Relaxed structures from a DFT study of rutile TiO2 with 1 Hf for Ti in 8 formula units; (001) film at +2% biaxial strain

They can include metastable forms, forms that only their symmetry keeps from distorting, and reference structures, such as a clean host or a free molecule. Many lattices were held, and may come from another functional. Learned potentials proposed many of the starting structures, and made any amorphous part.

A crystal, started in the rutile structure (HfTi7O16), loosely relaxed in PBEsol while clamped as a (001) film:
{"group": "Cm", "cell": {"a": 9.447, "b": 11.787, "c": 6.641, "beta": 134.67}, "sites": [["Hf", "2a", 0.3821, 0, 0.5109], ["O", "2a", 0.069, 0, 0.1945], ["O", "2a", 0.0719, 0.5, 0.1963], ["O", "2a", 0.1913, 0, 0.8176], ["O", "2a", 0.1928, 0.5, 0.8189], ["O", "4b", 0.074, 0.2485, 0.1991], ["O", "4b", 0.1895, 0.2519, 0.8158], ["O", "4b", 0.3773, 0.3769, 0.6978], ["O", "4b", 0.3775, 0.3766, 0.3116], ["O", "4b", 0.3784, 0.1344, 0.7048], ["O", "4b", 0.3794, 0.1337, 0.3066], ["Ti", "2a", 0.3477, 0.5, 0.4648], ["Ti", "4b", 0.3589, 0.254, 0.4793], ["Ti", "4b", 0.3609, 0.1275, 0.9844], ["Ti", "4b", 0.3798, 0.3747, 0.9917]]}

A crystal, started in the rutile structure (1 Hf, 16 O and 7 Ti atoms), relaxed in PBEsol while clamped as a (001) film:
24
Lattice="4.6961 4.6961 0 4.751 -4.7511 0.0008 -4.7278 0.0318 -5.8935" pbc="T T T"
Ti -4.583 -0.017 -5.866
Ti -0.098 0.053 -5.864
O -1.4 -1.468 -5.771
O 1.42 1.356 -5.758
Ti 2.239 -2.267 -4.441
O 0.926 -0.965 -4.384
O 3.816 0.842 -4.413
O -0.894 0.856 -4.379
Ti 2.515 2.164 -4.357
O 0.882 3.776 -4.417
O 1.439 -3.36 -3.04
O 3.314 -1.484 -3.027
Ti 4.8 -0.158 -2.933
Ti 0.028 0.078 -2.929
O 1.45 1.381 -2.906
O 3.27 3.194 -2.905
O 3.871 -3.906 -1.459
Hf 2.374 -2.448 -1.452
O 5.659 -0.991 -1.467
Ti 2.384 2.4 -1.454
O 0.91 -0.944 -1.448
O 3.83 0.834 -1.446
O 1.441 1.391 -0.002
O 3.253 3.211 -0.002

A crystal, started in the rutile structure (HfTi7O16), relaxed in r2SCAN+rVV10 while clamped as a (001) film:
{"group": "C2", "cell": {"a": 13.584, "b": 6.635, "c": 6.696, "beta": 119.5}, "sites": [["Hf", "2a", 0, 0.8837, 0], ["O", "4c", 0.0006, 0.8801, 0.6889], ["O", "4c", 0.001, 0.3799, 0.8082], ["O", "4c", 0.1231, 0.1878, 0.6213], ["O", "4c", 0.1233, 0.5751, 0.6221], ["O", "4c", 0.1334, 0.6814, 0.1344], ["O", "4c", 0.1342, 0.0811, 0.1352], ["O", "4c", 0.2485, 0.8806, 0.9397], ["O", "4c", 0.2487, 0.8807, 0.5551], ["Ti", "2b", 0, 0.3687, 0.5], ["Ti", "4c", 0.1256, 0.8681, 0.6372], ["Ti", "4c", 0.1258, 0.3818, 0.1079], ["Ti", "4c", 0.2464, 0.3794, 0.7182]]}

A crystal, started in the rutile structure (HfTi7O16), relaxed in LDA while clamped as a (001) film:
{"group": "C2", "cell": {"a": 13.439, "b": 6.593, "c": 6.639, "beta": 119.55}, "sites": [["Hf", "2a", 0, 0.8824, 0], ["O", "4c", 0, 0.8801, 0.3117], ["O", "4c", 0.0001, 0.3795, 0.807], ["O", "4c", 0.1229, 0.5748, 0.6223], ["O", "4c", 0.1231, 0.1859, 0.6221], ["O", "4c", 0.134, 0.6801, 0.1344], ["O", "4c", 0.1347, 0.081, 0.1351], ["O", "4c", 0.2486, 0.8801, 0.9413], ["O", "4c", 0.249, 0.8801, 0.5555], ["Ti", "2b", 0, 0.3731, 0.5], ["Ti", "4c", 0.1256, 0.3809, 0.11], ["Ti", "4c", 0.1259, 0.8727, 0.6363], ["Ti", "4c", 0.2458, 0.3792, 0.7211]]}
